Relaxed structures: CrCu on amorphous ZrO2

The learned potential PET-MAD made the oxide and the electrode by melting and quenching. DFT then relaxed the atoms toward forces of 0.1 eV/Å.

A periodic stack of oxide and electrode (Cr51Cu51O84Zr42), relaxed in r2SCAN:
228
Lattice="10.5 0 0 0 10.5 0 0 0 25.7639" pbc="T T T"
Zr 4.999 0.476 0.059
Zr 2.343 7.769 0.177
Zr 9.905 0.077 0.33
Zr 2.326 2.504 0.253
Zr 10.223 5.563 0.535
Zr 7.615 2.702 0.561
O 3.508 4.065 0.761
O 1.132 9.308 0.881
O 3.707 9.198 1.017
O 1.024 3.955 1.175
O 3.771 6.557 1.25
O 6.446 6.804 1.231
O 6.275 9.413 1.227
O 0.854 1.363 1.329
O 3.508 1.242 1.396
O 6.178 4.123 1.625
O 8.944 4.066 1.589
O 1.219 6.626 1.62
O 6.215 1.481 1.696
O 8.772 1.357 1.785
O 9.002 9.31 1.869
O 9.28 6.527 2.13
Zr 2.466 5.099 2.319
Zr 4.97 8.079 2.306
Zr 2.308 10.355 2.308
Zr 7.513 5.621 2.634
Zr 10.377 2.644 2.705
Zr 7.429 10.442 2.694
Zr 5.738 2.85 3.327
Zr 9.646 8.101 3.422
O 3.84 3.943 3.469
O 0.923 4.175 3.646
O 3.401 9.054 3.563
O 1.805 1.496 3.677
O 5.594 6.56 3.683
O 5.926 9.236 3.763
O 0.821 9.39 3.845
O 4.417 1.279 3.947
O 7.391 4.064 3.936
O 7.019 1.34 4.149
O 2.689 6.316 4.108
O 8.095 6.942 4.177
O 9.684 1.643 4.333
O 8.401 9.464 4.434
Zr 3.221 2.584 5.094
O 0.193 7.197 5.137
Zr 2.184 8.053 5.135
Zr 0.679 0.578 5.246
Zr 4.466 5.563 5.203
O 5.334 3.648 5.346
Zr 6.711 7.911 5.307
Zr 4.54 10.236 5.286
Zr 0.806 5.206 5.444
Zr 7.994 0.669 5.834
O 4.434 7.903 5.789
O 2.479 10.005 5.837
O 9.451 4.392 5.893
O 2.769 4.463 5.939
O 1.46 2.23 6.139
Zr 7.428 4.104 6.077
O 6.517 6.007 6.131
O 6.385 9.891 6.242
O 4.207 1.388 6.452
O 9.782 0.194 6.635
O 7.333 2.245 6.801
Cr 10.005 7.356 7.231
Cr 2.923 5.545 7.569
Cr 4.01 7.293 7.648
Cr 10.157 4.441 7.713
Cr 1.26 3.171 7.751
Cu 2.293 9.264 7.755
Cr 7.241 6.404 8.043
Cr 1.072 6.968 7.972
Cu 5.502 2.537 8.081
Cu 6.537 9.007 8.061
Cu 3.358 1.184 8.225
Cu 5.286 4.977 8.269
Cu 10.473 0.922 8.357
Cu 3.352 3.557 8.956
Cu 7.517 3.752 9.004
Cu 0.041 9.053 9.101
Cr 9.052 5.76 9.382
Cu 4.348 9.72 9.417
Cu 1.435 5.033 9.49
Cr 5.553 7.244 9.492
Cr 8.23 7.713 9.472
Cu 8.312 10.261 9.455
Cr 10.065 3.218 9.608
Cu 2.685 7.962 9.79
Cu 2.026 10.47 9.811
Cr 1.35 2.372 9.9
Cu 6.064 1.149 10.02
Cr 3.88 5.794 10.106
Cr 5.236 3.697 10.421
Cu 3.716 1.742 10.545
Cr 6.662 5.511 10.549
Cu 0.397 7.064 10.456
Cu 8.244 1.856 10.644
Cu 6.372 9.335 10.59
Cu 10.317 0.48 10.725
Cu 8.664 4.05 11.335
Cu 9.322 8.869 11.289
Cu 2.76 3.898 11.438
Cu 0.491 4.813 11.597
Cu 1.25 9.01 11.595
Cu 4.495 7.961 11.699
Cr 6.409 3.062 11.934
Cr 8.953 6.375 11.861
Cr 2.444 6.486 11.884
Cr 7.001 7.394 11.906
Cr 4.779 0.312 12.113
Cu 10.339 2.372 12.13
Cu 2.027 0.874 12.151
Cr 7.631 0.076 12.315
Cr 4.732 5.326 12.505
Cr 7.412 5.092 13.126
Cr 0.249 7.231 13.142
Cu 2.969 9.301 13.1
Cr 4.153 2.831 13.161
Cu 10.175 10.432 13.166
Cr 5.996 9.5 13.283
Cr 8.219 2.545 13.374
Cr 8.371 8.583 13.388
Cu 1.591 2.647 13.662
Cr 9.911 4.476 13.714
Cr 2.096 5.073 13.716
Cr 5.801 6.706 13.794
Cr 6.123 1.437 13.854
Cr 3.198 6.93 13.951
Cr 3.876 0.945 14.121
Cr 6.25 3.803 14.504
Cr 8.508 6.619 14.46
Cr 8.063 0.08 14.685
Cu 1.468 0.377 14.74
Cr 4.259 4.746 14.837
Cr 9.758 2.046 14.882
Cr 0.373 6.232 15.019
Cu 1.604 8.515 15.01
Cu 4.295 9.014 15.053
Cr 8.691 4.446 15.432
Cr 9.636 8.762 15.411
Cr 3.136 3.002 15.536
Cu 6.804 8.262 15.451
Cu 0.84 3.888 15.667
Cr 7.732 2.022 15.779
Cu 5.879 0.056 15.956
Cr 5.216 2.429 15.989
Cr 6.613 5.68 15.98
Cr 4.746 6.88 16.086
Cu 2.492 5.792 16.359
Cu 3.402 0.435 16.511
Cr 8.867 7.142 16.59
Cu 9.529 0.464 16.739
Cu 1.182 1.738 16.674
Cu 2.958 8.358 16.941
Cu 1.109 9.87 17.13
Cu 0.747 7.476 17.181
Cu 7.81 9.406 17.237
Cu 4.608 4.544 17.259
Cu 10.306 5.235 17.313
Cu 9.544 2.897 17.417
Cu 7.02 3.689 17.415
Cu 2.163 3.729 17.693
Cr 5.342 8.786 17.704
Cr 6.792 7.079 17.812
Cu 7.022 1.185 17.94
Cr 4.393 6.846 18.31
O 1.818 0.416 18.964
O 4.95 9.772 19.434
O 7.483 6.757 19.483
O 9.913 2.351 19.6
O 1.66 3.837 19.592
Zr 2.944 9.305 19.577
O 4.511 5.16 19.721
O 0.533 6.205 19.697
O 3.106 7.323 19.693
O 7.137 0.562 19.909
O 8.06 4.171 20.148
Zr 10.013 4.481 20.051
Zr 6.818 8.712 20.131
Zr 1.421 1.884 20.191
Zr 2.602 5.495 20.407
Zr 6.346 5.38 20.478
Zr 8.179 2.088 20.745
O 3.459 1.918 20.771
Zr 5.218 0.847 20.947
O 1.297 9.173 20.919
O 8.719 8.622 20.952
O 6.209 2.709 21.108
Zr 0.012 7.628 21.07
O 5.639 7.363 21.257
O 0.207 3.521 21.802
O 3.7 9.677 21.813
O 1.698 6.611 21.971
O 6.421 9.78 22.001
O 9.208 0.756 22.086
O 2.769 4.358 22.144
O 9.646 5.912 22.059
O 1.503 1.255 22.219
O 6.616 5.074 22.441
O 4.974 1.523 22.845
O 8.265 2.916 22.766
Zr 3.187 2.48 22.878
Zr 4.977 8.416 22.945
Zr 8.526 9.474 22.866
Zr 1.664 9.719 22.916
O 10.4 8.596 22.981
Zr 1.04 5.115 23.191
Zr 6.277 3.089 23.265
Zr 10.165 2.168 23.415
O 7.462 7.706 23.379
Zr 8.236 5.657 23.579
O 4.544 3.901 24.101
O 2.864 8.532 24.067
O 1.545 3.139 24.162
O 0.472 0.319 24.323
O 9.853 4.552 24.367
O 5.61 9.492 24.539
O 5.315 6.858 24.593
O 3.333 1.26 24.681
O 7.058 4.351 24.929
O 1.313 6.237 24.886
O 6.363 1.784 24.974
O 8.436 9.628 24.953
O 9.195 1.927 25.188
O 8.652 6.645 25.353
Zr 7.056 8.073 25.431
Zr 5.133 5.128 25.683

A periodic stack of oxide and electrode (Cr51Cu51O84Zr42), relaxed in r2SCAN:
228
Lattice="10.5 0 0 0 10.5 0 0 0 26.1825" pbc="T T T"
Zr 6.644 8.48 0.116
Zr 4.051 0.038 0.368
Zr 7.953 1.786 0.383
Zr 3.75 3.399 0.616
O 0.306 5.335 0.736
O 7.101 10.473 0.843
O 7.315 3.74 0.943
O 5.908 6.656 1.144
Zr 9.827 6.942 1.143
O 1.855 2.688 1.217
O 9.726 2.737 1.33
O 4.875 8.931 1.276
O 2.239 10.306 1.296
O 4.629 1.628 1.715
O 2.274 7.546 1.743
O 8.083 8.282 1.653
O 10.345 0.05 1.919
O 3.97 4.883 1.979
Zr 4.169 7.243 2.272
O 8.678 5.691 2.46
O 7.763 1.621 2.569
Zr 8.382 10.018 2.586
Zr 0.82 1.921 2.755
Zr 8.229 3.689 2.839
Zr 1.495 9.005 2.938
O 10.225 7.812 3.088
Zr 5.697 1.309 3.53
O 3.506 8.794 3.597
O 6.169 3.368 3.736
O 6.612 10.016 3.723
O 10.031 3.128 3.843
O 2.379 2.983 3.885
O 1.415 0.383 4.03
Zr 3.779 4.548 3.977
O 5.065 6.359 4.046
O 2.451 5.941 4.272
Zr 8.882 6.647 4.26
O 9.139 10.198 4.532
O 8.163 4.663 4.732
O 4.11 0.893 4.769
O 7.505 7.773 5.194
O 1.369 8.587 5.198
O 6.737 1.433 5.509
Zr 3.493 9.492 5.477
O 10.245 6.006 5.558
O 4.352 3.506 5.666
Zr 2.675 2.211 5.779
Zr 6.627 3.525 5.824
Zr 10.101 3.787 5.799
Zr 5.608 7.088 5.845
Zr 7.392 10.014 5.755
Zr 0.281 10.324 5.942
Zr 1.724 6.543 6.02
O 0.491 1.912 6.05
O 5.454 9.234 6.15
O 3.598 7.455 6.231
O 1.62 4.294 6.276
O 2.346 0.236 6.604
O 6.169 5.356 6.578
O 8.448 3.241 6.783
O 9.06 9.725 6.971
Cu 1.694 4.611 8.233
Cu 5.431 9.55 8.321
Cu 2.367 0.934 8.447
Cu 3.935 2.966 8.527
Cu 5.951 5.32 8.539
Cr 9.768 8.78 8.46
Cu 6.268 1.353 8.649
Cu 7.964 3.297 8.621
Cu 7.027 7.609 8.714
Cr 1.198 9.209 8.9
Cr 10.337 6.451 9.031
Cu 2.386 6.895 8.967
Cu 4.633 7.337 8.965
Cu 0.079 1.375 9.064
Cu 7.725 9.94 9.097
Cu 10.114 3.832 9.694
Cu 4.235 0.928 9.805
Cu 1.896 2.844 9.875
Cu 5.893 3.314 9.933
Cu 3.951 4.977 10.004
Cr 8.014 5.349 10.027
Cu 8.344 1.497 10.128
Cu 3.465 9.117 10.142
Cr 10.114 9.899 10.358
Cr 0.573 7.598 10.517
Cr 1.522 5.222 10.636
Cr 8.434 7.808 10.611
Cr 6.021 9.571 10.828
Cu 5.841 6.804 10.874
Cu 1.887 0.69 10.972
Cr 7.988 3.649 11.302
Cr 6.106 1.225 11.354
Cu 10.22 2.055 11.45
Cu 3.733 2.797 11.474
Cr 9.799 5.606 11.455
Cu 3.345 6.873 11.495
Cr 8.074 10.074 11.658
Cu 5.471 4.338 12.083
Cu 1.949 8.909 12.061
Cr 4.138 0.413 12.243
Cr 1.397 4.027 12.185
Cr 7.577 5.843 12.273
Cr 9.555 8.079 12.391
Cr 4.666 8.742 12.533
Cu 0.092 10.402 12.706
Cr 1.211 6.537 12.841
Cr 7.155 8.083 12.86
Cu 8.079 1.784 12.97
Cr 9.541 3.969 13.078
Cr 5.352 6.446 13.355
Cr 5.551 2.074 13.497
Cr 6.463 10.274 13.504
Cu 0.704 2.125 13.598
Cu 3.208 5.129 13.59
Cr 2.391 0.067 13.744
Cr 9.131 6.232 13.926
Cr 3.159 2.237 13.979
Cr 7.2 4.077 13.96
Cr 3.221 7.884 14.08
Cr 8.674 10.148 14.189
Cr 0.77 5.121 14.437
Cr 0.474 8.175 14.381
Cr 5.12 3.944 14.709
Cr 5.629 8.129 14.869
Cr 4.42 10.383 14.858
Cr 7.082 6.098 15.006
Cu 0.335 0.394 15.133
Cu 9.098 2.113 15.147
Cr 8.13 8.439 15.065
Cr 6.784 1.677 15.357
Cu 4.409 6.055 15.622
Cr 1.928 6.88 15.556
Cu 9.02 4.424 15.739
Cu 0.681 3.067 15.766
Cr 9.85 6.796 15.85
Cr 2.295 9.575 15.839
Cu 2.849 4.139 16.027
Cr 2.554 1.426 16.123
Cr 4.669 1.982 16.125
Cr 6.195 9.879 16.34
Cu 10.339 9.067 16.546
Cr 6.474 4.055 16.607
Cr 4.056 8.384 16.633
Cu 8.453 0.246 16.83
Cu 0.621 5.112 17.079
Cu 0.03 1.331 17.315
Cr 5.942 6.978 17.361
Cu 8.14 8.332 17.449
Cu 8.398 2.706 17.517
Cr 4.88 4.236 17.649
Cu 8.062 5.739 17.6
Cr 4.212 10.219 17.691
Cu 3.361 6.211 17.763
Cu 6.282 1.397 17.869
Cu 1.796 8.281 17.921
Cu 1.645 2.99 17.963
Cu 10.081 7.132 18.141
Cu 1.901 0.248 18.341
Cu 3.745 2.058 18.436
Cr 6.005 8.842 18.475
Cu 10.209 9.773 18.671
Cr 5.778 5.926 19.283
O 2.237 6.754 19.337
O 5.096 4.077 19.567
O 4.625 9.744 19.569
O 1.449 3.837 19.74
O 8.526 2.543 19.775
O 7.347 9.046 19.95
O 9.792 6.955 20.041
Zr 7.829 0.467 20.069
Zr 3.671 7.948 20.147
O 9.912 0.343 20.257
Zr 0.752 5.683 20.265
O 6.102 1.538 20.354
Zr 10.46 2.513 20.37
O 3.355 2.297 20.514
Zr 6.87 3.599 20.525
O 4.577 6.305 20.926
Zr 4.256 0.635 21.027
O 7.143 5.628 21.041
Zr 8.133 7.443 21.006
Zr 3.547 4.202 21.079
O 9.913 4.294 21.284
O 2.024 8.467 21.514
Zr 0.547 9.959 21.706
O 2.054 5.493 21.788
O 9.547 8.667 22.032
O 5.337 4.072 22.145
O 4.513 9.21 22.139
O 2.44 0.313 22.344
O 7.8 0.267 22.259
O 0.034 1.687 22.253
O 6.66 7.951 22.401
O 7.726 2.921 22.46
O 4.99 1.224 22.883
Zr 5.775 6.253 22.938
O 8.926 6.476 22.918
O 2.987 3.503 23.03
Zr 8.994 4.486 23.155
Zr 6.28 9.809 23.314
Zr 2.907 8.63 23.4
O 3.807 6.762 23.537
Zr 9.045 1.213 23.682
Zr 2.66 1.677 23.816
Zr 5.877 2.906 23.814
O 0.053 10.008 23.791
Zr 2.132 5.485 23.852
O 1.29 7.398 23.929
O 7.041 4.823 23.956
O 0.299 4.727 24.105
Zr 9.582 8.028 24.086
O 7.853 9.081 24.542
O 7.041 1.479 24.661
O 9.118 3.057 24.801
O 6.022 7.003 24.824
O 2.601 10.012 24.943
O 1.095 1.773 24.994
O 5.236 9.647 25.016
O 4.029 1.807 25.322
O 5.215 4.07 25.441
O 2.464 4.342 25.53
O 9.346 0.655 25.664
O 8.498 6.614 25.761
Zr 0.425 3.614 25.981
Zr 6.77 5.416 26.012
O 10.46 8.466 26.034
Zr 0.694 10.346 25.986

A periodic stack of oxide and electrode (Cr51Cu51O84Zr42), relaxed in r2SCAN:
228
Lattice="10.5 0 0 0 10.5 0 0 0 26.0716" pbc="T T T"
Zr 6.174 6.177 0.005
O 8.86 4.164 0.136
Zr 8.015 9.141 0.205
O 4.383 10.208 0.18
Zr 7.764 2.349 0.325
Zr 3.459 8.444 0.283
O 3.836 3.043 0.443
Zr 1.38 5.529 0.356
O 0.443 0.889 0.71
O 4.445 6.626 0.844
O 8.374 0.514 0.963
O 5.882 1.601 0.996
Zr 1.916 2.302 0.974
O 6.561 4.336 1.022
O 7.676 6.73 1.319
O 2.038 7.216 1.435
O 6.382 9.07 1.433
O 10.275 6.038 1.674
O 1.663 4.144 1.84
Zr 5.107 3.426 2.096
Zr 8.558 4.972 2.119
O 9.107 8.928 2.137
O 3.167 1.059 2.152
Zr 5.087 0.055 2.297
O 8.424 2.691 2.327
Zr 9.775 0.522 2.43
O 3.856 8.838 2.425
Zr 3.657 6.744 2.95
O 0.816 1.988 2.989
Zr 0.195 7.613 3.011
O 3.976 4.71 3.057
Zr 7.211 8.09 3.065
O 5.747 6.73 3.223
O 0.821 9.695 3.154
O 5.315 1.986 3.472
O 6.897 4.338 3.724
O 8.821 6.887 3.721
O 9.766 4.214 3.831
O 1.718 6.184 3.775
O 6.448 9.925 3.79
Zr 2.148 0.65 3.898
Zr 1.308 4.022 3.931
O 9.095 0.974 4.313
Zr 8.246 2.888 4.48
O 2.681 2.626 4.632
O 3.871 0.265 4.929
Zr 5.968 5.782 5.047
O 3.886 6.756 5.06
O 0.267 7.632 5.152
O 6.874 7.834 5.262
Zr 4.604 2.358 5.411
O 6.689 1.631 5.686
O 1.321 0.377 5.846
Zr 6.64 9.953 5.829
O 1.358 4.671 5.934
O 7.819 5.519 5.886
Zr 2.001 6.678 5.914
Zr 8.865 7.334 5.885
O 4.955 4.265 5.972
O 8.689 9.463 6.025
O 9.404 2.667 6.202
Zr 9.906 0.628 6.293
O 2.325 8.423 6.897
O 5.055 9.427 6.884
Zr 3.171 10.232 6.905
O 4.18 1.627 7.305
Cu 7.256 1.824 7.604
Cu 4.054 5.117 7.574
Cr 0.94 4.174 7.744
Cu 7.766 5.531 7.791
Cr 9.807 3.396 7.956
Cu 10.12 6.286 8.199
Cu 6.967 7.861 8.372
Cu 5.938 3.73 8.51
Cu 1.13 8.634 8.475
Cu 3.171 2.88 8.562
Cu 9.347 0.895 8.834
Cu 3.995 7.188 8.915
Cu 4.955 9.378 8.924
Cu 7.172 10.308 9.004
Cu 1.013 1.885 9.05
Cu 1.99 5.909 9.096
Cu 9.134 8.807 9.107
Cr 5.142 1.414 9.227
Cu 6.043 5.953 9.504
Cu 2.749 0.082 9.597
Cr 8.005 4.196 9.736
Cu 4.026 4.792 9.935
Cr 7.536 2.098 9.985
Cu 8.363 6.602 10.051
Cu 10.447 4.885 10.216
Cu 0.196 7.314 10.274
Cr 0.356 10.229 10.405
Cr 2.004 3.587 10.664
Cu 2.268 8.296 10.723
Cu 6.566 8.563 10.652
Cr 4.02 2.127 10.904
Cr 9.806 2.546 10.897
Cr 6.049 3.48 11.047
Cr 8.586 0.01 11.058
Cr 4.257 9.638 11.231
Cu 4.379 6.99 11.27
Cr 6.024 0.561 11.472
Cr 1.763 1.409 11.531
Cu 2.009 6.011 11.645
Cr 8.464 4.228 11.85
Cu 6.445 5.99 11.877
Cr 10.27 8.909 12.076
Cu 8.134 7.625 12.195
Cu 10.079 6.176 12.334
Cr 4.061 4.602 12.363
Cr 0.804 3.726 12.477
Cr 10.094 0.995 12.593
Cr 7.725 1.982 12.575
Cr 1.715 9.9 12.593
Cr 5.321 2.442 13.053
Cr 2.956 2.803 13.093
Cr 3.617 8.442 13.111
Cr 5.856 8.667 13.08
Cr 3.909 0.327 13.154
Cr 8.102 9.86 13.179
Cr 6.419 4.194 13.534
Cr 9.489 3.149 13.701
Cu 1.272 7.554 13.662
Cu 8.042 5.852 13.941
Cr 6.327 0.458 14.003
Cr 2.746 5.351 14.01
Cu 5.116 6.431 14.107
Cr 1.214 1.437 14.32
Cu 9.268 7.779 14.328
Cr 10.483 9.829 14.259
Cu 0.021 5.458 14.564
Cr 8.763 1.321 14.925
Cr 4.298 3.967 14.872
Cr 1.621 3.517 15.044
Cr 5.033 9.288 15.081
Cu 2.466 9.904 15.107
Cr 4.143 1.502 15.162
Cr 6.704 2.705 15.176
Cu 3.138 7.575 15.401
Cu 6.897 7.605 15.481
Cr 8.221 9.821 15.57
Cu 8.639 4.27 15.685
Cu 6.441 5.195 15.989
Cu 0.594 8.112 15.959
Cr 6.361 0.767 16.216
Cu 1.69 5.949 16.268
Cr 10.239 2.47 16.404
Cr 0.185 0.221 16.467
Cu 4.112 5.649 16.544
Cu 8.995 6.56 16.492
Cr 2.227 1.485 16.696
Cr 2.448 3.647 16.986
Cu 5.064 3.064 17.051
Cu 4.264 0.003 17.284
Cu 10.472 4.712 17.289
Cu 4.587 8.003 17.276
Cr 8.006 2.605 17.383
Cu 2.293 9.025 17.433
Cu 9.38 8.703 17.532
Cr 8.605 0.645 17.569
Cr 6.748 9.22 17.692
Cr 7.025 7.513 18.091
Cu 0.605 7.077 18.161
Cr 0.564 2.096 18.445
Cr 0.725 0.08 18.61
Cu 3.398 2.082 18.667
O 7.569 10.411 19.144
Zr 6.007 1.287 19.16
O 7.432 2.836 19.22
O 5.468 6.52 19.239
Cu 3.11 10.243 19.366
O 2.86 4.822 19.538
Zr 4.741 4.705 19.918
O 1.015 6.966 20.067
O 7.53 7.944 20.079
O 4.658 2.592 20.189
O 0.143 2.987 20.167
Zr 5.282 8.247 20.349
Zr 1.063 4.977 20.415
O 0.189 9.939 20.367
O 5.105 10.326 20.487
O 9.388 5.191 20.682
Zr 8.679 9.673 20.739
Zr 8.551 3.31 20.811
O 6.834 4.728 21.147
Zr 1.558 8.55 21.189
O 3.525 7.762 21.307
O 2.546 10.428 21.326
Zr 0.764 1.315 21.467
O 9 1.29 21.452
Zr 7.985 6.459 21.504
O 9.52 8.022 21.845
Zr 4.164 1.24 21.864
O 2.448 2.377 21.887
O 6.294 1.933 22.002
O 4.442 5.029 21.971
O 6.083 7.546 22.174
O 1.834 5.108 22.258
O 7.464 9.854 22.367
O 8.146 3.433 22.894
O 0.315 3.026 23.003
Zr 5.97 3.87 22.984
O 1.551 7.629 23.014
O 0.399 10.489 22.995
Zr 3.411 6.512 23.061
Zr 7.762 1.228 23.301
O 8.78 5.994 23.317
O 4.721 0.141 23.512
O 4.216 2.792 23.556
Zr 2.227 3.54 23.673
Zr 5.973 8.964 23.699
Zr 10.148 7.513 23.765
Zr 9.606 4.069 24.304
O 5.995 5.249 24.35
O 4.297 7.856 24.418
O 6.48 2.439 24.655
O 2.795 5.399 24.678
O 9.08 1.923 24.795
O 7.077 10.369 24.835
Zr 0.796 0.081 24.933
O 0.094 5.949 24.947
O 2.4 1.443 25.004
O 7.005 7.795 25.027
O 9.685 8.989 25.051
Zr 4.655 1.486 25.27
O 1.836 9.023 25.405
O 1.03 3.612 25.455

A periodic stack of oxide and electrode (Cr51Cu51O84Zr42), relaxed in r2SCAN:
228
Lattice="10.5 0 0 0 10.5 0 0 0 26.3477" pbc="T T T"
O 4.461 2.514 0.192
Zr 6.891 5.722 0.409
Zr 3.72 7.381 0.396
O 2.462 0.42 0.544
Zr 8.917 9.028 0.491
O 4.861 9.116 0.623
Zr 9.782 4.056 0.68
O 8.434 2.341 0.798
O 1.038 2.696 0.885
O 1.962 8.22 1.121
O 7.375 7.823 1.222
O 10.456 10.453 1.188
Zr 6.362 2.265 1.303
O 0.764 5.165 1.322
O 5.178 6.344 1.403
O 9.919 7.848 1.741
O 6.231 4.21 1.858
O 7.878 10.235 1.903
O 3.169 4.019 1.951
O 8.402 5.324 1.973
O 5.199 0.83 2.054
Zr 1.905 9.897 2.256
Zr 6.018 9.425 2.37
Zr 1.106 6.705 2.48
Zr 9.316 1.199 2.591
O 9.801 3.246 2.81
O 3.218 6.839 2.763
Zr 4.508 5.13 2.937
Zr 1.549 3.177 3.081
Zr 8.371 7.183 3.094
O 7.396 2.059 3.22
O 0.955 1.004 3.284
O 3.745 9.576 3.324
Zr 7.777 4.064 3.569
O 6.333 7.877 3.65
O 3.235 2.297 3.925
O 10.191 6.519 3.867
O 1.37 8.543 3.894
O 1.721 4.977 3.995
O 5.731 3.995 4.193
O 6.233 10.401 4.389
O 9.234 0.809 4.544
Zr 4.228 0.77 4.613
O 7.797 5.787 4.604
O 8.709 8.476 4.613
Zr 3.393 7.71 4.715
O 4.256 5.846 4.923
O 0.747 2.943 5.223
Zr 0.704 0.876 5.484
Zr 7.446 1.352 5.497
Zr 0.03 7.868 5.452
O 8.183 3.384 5.566
Zr 6.808 8.608 5.612
O 2.642 0.181 5.708
O 5.412 1.975 5.878
O 4.751 8.581 5.909
Zr 4.855 4.036 6.027
Zr 1.311 4.765 6.008
O 1.96 6.986 5.986
O 10.496 9.662 6.342
O 10.102 6.033 6.4
O 7.664 10.163 6.626
O 2.967 3.948 6.721
Zr 8.145 5.29 6.679
Cu 9.622 2.712 6.894
O 7.561 7.228 6.853
O 6.219 4.82 7.166
Cu 2.449 10.382 7.703
Cr 9.503 0.066 7.824
Cu 4.316 8.517 7.859
Cu 2.171 7.397 8.075
Cu 2.8 2.458 8.28
Cu 10.486 6.456 8.332
Cu 5.69 2.166 8.528
Cu 6.952 10.222 8.53
Cr 0.293 1.573 8.741
Cu 7.203 7.607 8.71
Cu 10.329 4.046 8.81
Cr 8.275 2.003 8.874
Cu 4.505 0.159 9.035
Cu 6.398 5.19 9.148
Cu 4.214 4.182 9.396
Cr 0.692 9.632 9.419
Cu 1.963 5.248 9.547
Cu 4.241 6.572 9.637
Cu 8.78 5.61 9.869
Cr 9.414 8.185 9.869
Cr 8.94 0.406 10.047
Cr 2.354 0.65 10.012
Cu 5.451 8.7 9.979
Cr 2.867 8.594 10.063
Cr 0.835 7.316 10.439
Cr 4.103 2.161 10.54
Cr 1.45 2.91 10.513
Cu 6.71 3.227 10.503
Cu 6.421 0.81 10.642
Cu 9.313 3.019 10.78
Cu 6.791 6.8 10.919
Cu 7.477 9.142 11.009
Cr 0.377 0.909 11.19
Cu 5.317 4.98 11.517
Cu 0.214 4.984 11.563
Cr 10.107 8.979 11.682
Cr 4.186 10.239 11.65
Cr 3.078 3.746 11.774
Cu 2.616 6.225 11.798
Cr 2.163 9.226 12.019
Cr 7.962 4.81 12.084
Cr 4.608 7.577 12.058
Cr 8.899 6.932 12.194
Cr 2.436 1.548 12.469
Cr 5.196 2.106 12.479
Cu 7.738 2.305 12.517
Cu 8.621 0.151 12.64
Cu 0.053 2.779 12.865
Cu 6.245 10.367 13.072
Cu 0.626 7.028 13.23
Cr 7.594 8.262 13.251
Cr 6.668 6.313 13.447
Cu 0.37 0.428 13.463
Cr 1.669 4.483 13.627
Cr 4.256 5.23 13.745
Cr 4.704 8.312 13.725
Cr 3.862 0.332 13.802
Cr 6.467 3.997 13.857
Cr 9.192 4.802 13.974
Cr 3.916 2.929 14.07
Cu 9.852 8.962 14.182
Cr 2.738 6.674 14.388
Cr 2.022 9.401 14.361
Cu 9.04 1.869 14.601
Cr 1.924 1.816 14.705
Cr 6.324 1.886 14.715
Cr 9.021 6.829 14.965
Cu 7.859 10.153 14.994
Cr 0.518 3.508 15.291
Cr 7.302 5.362 15.525
Cu 6.585 7.91 15.545
Cr 0.696 5.745 15.558
Cu 5.483 10.155 15.64
Cr 4.932 5.999 15.681
Cr 2.918 4.079 15.942
Cr 0.982 8.134 15.923
Cr 0.217 0.296 15.982
Cr 3.786 8.245 15.991
Cu 4.058 1.602 16.139
Cr 7.54 3.061 16.116
Cr 5.252 3.787 16.068
Cr 2.652 10.212 16.281
Cu 9.141 8.786 16.617
Cr 2.468 6.256 16.839
Cu 9.258 4.834 16.853
Cu 8.398 0.708 17.092
Cu 1.835 2.019 17.122
Cu 9.916 2.49 17.171
Cu 6.082 1.46 17.394
Cu 7.916 6.908 17.439
Cu 6.968 9.316 17.518
Cr 0.567 10.004 17.646
Cu 1.123 4.357 17.79
Cu 10.47 6.82 17.785
Cu 5.471 7.257 17.763
Cr 2.373 8.16 17.779
Cu 6.509 4.802 17.882
Cu 4.624 9.666 17.877
Cr 4.017 3.211 18.041
Cr 3.966 5.211 18.218
Cu 7.919 2.758 18.525
O 0.721 0.358 19.374
Zr 2.795 0.238 19.682
O 2.175 8.235 19.666
O 3.285 2.188 19.778
O 0.711 4.005 19.751
O 7.725 5.419 19.767
O 4.489 9.524 19.89
O 3.734 5.741 20.189
O 10.246 6.754 20.152
Zr 2.559 3.97 20.388
Zr 9.505 4.872 20.421
O 7.842 0.416 20.528
O 8.583 2.882 20.495
Zr 5.906 5.508 20.46
Zr 9.823 1.148 20.619
O 5.965 7.491 20.905
Zr 3.791 7.756 20.881
Zr 6.329 9.664 20.925
Zr 0.633 8.209 21.127
O 2.299 9.932 21.547
O 5.518 0.823 21.57
O 10.012 9.846 21.581
Zr 6.989 2.079 21.699
O 5.909 3.901 21.665
O 0.568 2.152 21.843
O 2.244 7.417 22.283
O 2.246 4.432 22.372
O 9.653 4.699 22.46
O 4.628 8.81 22.521
O 7.356 9.039 22.747
O 4.697 6.109 22.754
O 10.162 7.757 22.925
O 8.535 1.168 23.018
Zr 0.693 3.449 23.322
O 7.381 5.971 23.264
Zr 6.046 7.568 23.416
Zr 2.764 9.482 23.465
Zr 9.242 9.627 23.501
O 6.545 2.567 23.629
Zr 5.814 4.46 23.797
Zr 2.791 5.944 23.877
Zr 9.382 6.213 23.976
O 3.91 0.275 24.334
O 0.817 5.4 24.331
O 0.931 10.157 24.28
O 3.949 4.24 24.436
O 3.218 7.87 24.732
O 1.87 2.479 24.775
Zr 7.962 1.949 24.935
O 9.862 2.881 25.046
O 8.767 8.137 24.985
O 5.766 6.647 25.236
O 9.142 0.21 25.371
O 6.798 3.975 25.629
Zr 0.68 1.048 25.788
O 8.9 5.527 25.837
O 6.478 0.966 25.97
O 2.883 5.693 26.043
Zr 4.428 0.493 26.177
Zr 2.862 3.645 26.251
